Relaxed crystal structures

Ti3NbN4 (Pm-3m), relaxed in r2SCAN:
{"group": "Pm-3m", "cell": {"a": 4.284}, "sites": [["Ti", "3c", 0, 0.5, 0.5], ["Nb", "1a", 0, 0, 0], ["N", "1b", 0.5, 0.5, 0.5], ["N", "3d", 0.5, 0, 0]]}

Ta3NbN4 (P-6m2), relaxed in r2SCAN:
{"group": "P-6m2", "cell": {"a": 5.882, "c": 2.882}, "sites": [["Nb", "1a", 0, 0, 0], ["Ta", "3j", 0.4995, 0.5005, 0], ["N", "1f", "2/3", "1/3", 0.5], ["N", "3k", 0.1689, 0.8311, 0.5]]}

Ta3WN4 (P-6m2), relaxed in r2SCAN:
{"group": "P-6m2", "cell": {"a": 5.842, "c": 2.871}, "sites": [["W", "1a", 0, 0, 0], ["Ta", "3j", 0.5, 0.5, 0], ["N", "1f", "2/3", "1/3", 0.5], ["N", "3k", 0.1655, 0.8345, 0.5]]}

Sc3ZrN4 (Pm-3m), relaxed in r2SCAN:
{"group": "Pm-3m", "cell": {"a": 4.516}, "sites": [["Sc", "3c", 0, 0.5, 0.5], ["Zr", "1a", 0, 0, 0], ["N", "1b", 0.5, 0.5, 0.5], ["N", "3d", 0.5, 0, 0]]}

Sc3TiN4 (Pm-3m), relaxed in r2SCAN:
{"group": "Pm-3m", "cell": {"a": 4.422}, "sites": [["Sc", "3c", 0, 0.5, 0.5], ["Ti", "1a", 0, 0, 0], ["N", "1b", 0.5, 0.5, 0.5], ["N", "3d", 0.5, 0, 0]]}

Sc3HfN4 (Pm-3m), relaxed in r2SCAN:
{"group": "Pm-3m", "cell": {"a": 4.495}, "sites": [["Sc", "3c", 0, 0.5, 0.5], ["Hf", "1a", 0, 0, 0], ["N", "1b", 0.5, 0.5, 0.5], ["N", "3d", 0.5, 0, 0]]}

LiZr3N4 (Pm-3m), relaxed in r2SCAN:
{"group": "Pm-3m", "cell": {"a": 4.509}, "sites": [["Zr", "3c", 0, 0.5, 0.5], ["Li", "1a", 0, 0, 0], ["N", "1b", 0.5, 0.5, 0.5], ["N", "3d", 0.5, 0, 0]]}

ZrNb3N4 (P-6m2), relaxed in r2SCAN:
{"group": "P-6m2", "cell": {"a": 5.991, "c": 2.881}, "sites": [["Zr", "1a", 0, 0, 0], ["Nb", "3j", 0.4987, 0.5013, 0], ["N", "1f", "2/3", "1/3", 0.5], ["N", "3k", 0.1709, 0.8291, 0.5]]}

Sc3ZrN4 (I4/mmm), relaxed in r2SCAN:
{"group": "I4/mmm", "cell": {"a": 4.517, "c": 9.027}, "sites": [["Zr", "2a", 0, 0, 0], ["Sc", "2b", 0, 0, 0.5], ["Sc", "4d", 0, 0.5, 0.25], ["N", "4c", 0, 0.5, 0], ["N", "4e", 0, 0, 0.2487]]}

Sc3ZrN4 (R-3m), relaxed in r2SCAN:
{"group": "R-3m", "cell": {"a": 3.195, "c": 31.322}, "sites": [["Zr", "3a", 0, 0, 0], ["Sc", "3b", 0, 0, 0.5], ["Sc", "6c", 0, 0, 0.2486], ["N", "6c", 0, 0, 0.1251], ["N", "6c", 0, 0, 0.3752]]}
